Relaxed structures: P4/mmm MnAl(001) on C2/m Ni3Sn4(001)

3 cells of MnAl(001) on 1 of Ni3Sn4(001), with [110] along [010]; the film is strained by +2.5% and +2.4% in the plane and −2.7% along its normal. The learned potential PET-MAD placed the film on the substrate, for up to three pairs of terminations. DFT then relaxed up to 6 Å on each side of the interface, with the rest of the substrate held and the rest of the film rigid, and the same atoms of each slab alone.

The interface (12 Al, 12 Mn, 9 Ni and 12 Sn atoms), relaxed in r2SCAN+rVV10:
45
Lattice="4.0406 0 0 -2.0203 6.0676 0 0 0 40.32" pbc="T T F"
Sn 2.02 2.15 6.801
Ni 0 0.564 6.889
Sn -0.002 5.04 7.261
Ni -0.001 2.737 8.31
Sn 0 0.365 9.336
Sn 2.019 3.193 9.859
Ni 0 4.867 10.026
Ni 2.02 5.277 11.659
Sn 2.02 0.915 11.775
Sn 0 3.708 12.406
Ni 0 1.363 13.348
Sn 2.02 5.085 14.289
Sn 2.02 1.81 14.921
Ni 0 3.517 15.036
Ni 2.021 3.907 16.717
Sn 0.005 5.601 16.734
Sn 0.001 2.372 17.422
Ni 2.025 6.049 18.275
Sn 2.028 3.768 19.447
Sn 2.026 0.339 19.766
Ni 0.006 2.098 19.999
Mn 0.008 0.071 21.622
Mn 0.007 4.102 21.592
Mn 2.028 2.166 21.747
Al 2.028 0.077 23.386
Al 0.008 2.106 23.385
Al 2.029 4.163 23.404
Mn 0.012 0.088 25.141
Mn 2.027 2.118 25.114
Mn 0.007 4.142 25.151
Al 2.029 0.093 26.86
Al 0.008 2.116 26.86
Al 2.029 4.138 26.86
Mn 0.009 0.093 28.572
Mn 2.029 2.116 28.572
Mn 0.008 4.138 28.572
Al 2.029 0.093 30.285
Al 0.008 2.116 30.285
Al 2.029 4.138 30.285
Mn 0.009 0.093 31.998
Mn 2.029 2.116 31.998
Mn 0.008 4.138 31.998
Al 2.029 0.093 33.711
Al 0.008 2.116 33.711
Al 2.029 4.138 33.711

The strained slab of P4/mmm MnAl(001) alone (12 Al and 12 Mn atoms), relaxed in r2SCAN+rVV10:
24
Lattice="4.0406 0 0 -2.0203 6.0676 0 0 0 25.6" pbc="T T F"
Mn 0.003 0.075 6.806
Mn 2.024 2.098 6.806
Mn 0.003 4.12 6.806
Al 2.024 0.075 8.518
Al 0.003 2.098 8.518
Al 2.024 4.12 8.518
Mn 0.003 0.075 10.231
Mn 2.024 2.098 10.231
Mn 0.003 4.12 10.231
Al 2.024 0.075 11.944
Al 0.003 2.098 11.944
Al 2.024 4.12 11.944
Mn 0.003 0.075 13.656
Mn 2.024 2.098 13.656
Mn 0.003 4.12 13.656
Al 2.024 0.075 15.369
Al 0.003 2.098 15.369
Al 2.024 4.12 15.369
Mn 0.003 0.075 17.082
Mn 2.024 2.098 17.082
Mn 0.003 4.12 17.082
Al 2.024 0.075 18.794
Al 0.003 2.098 18.794
Al 2.024 4.12 18.794
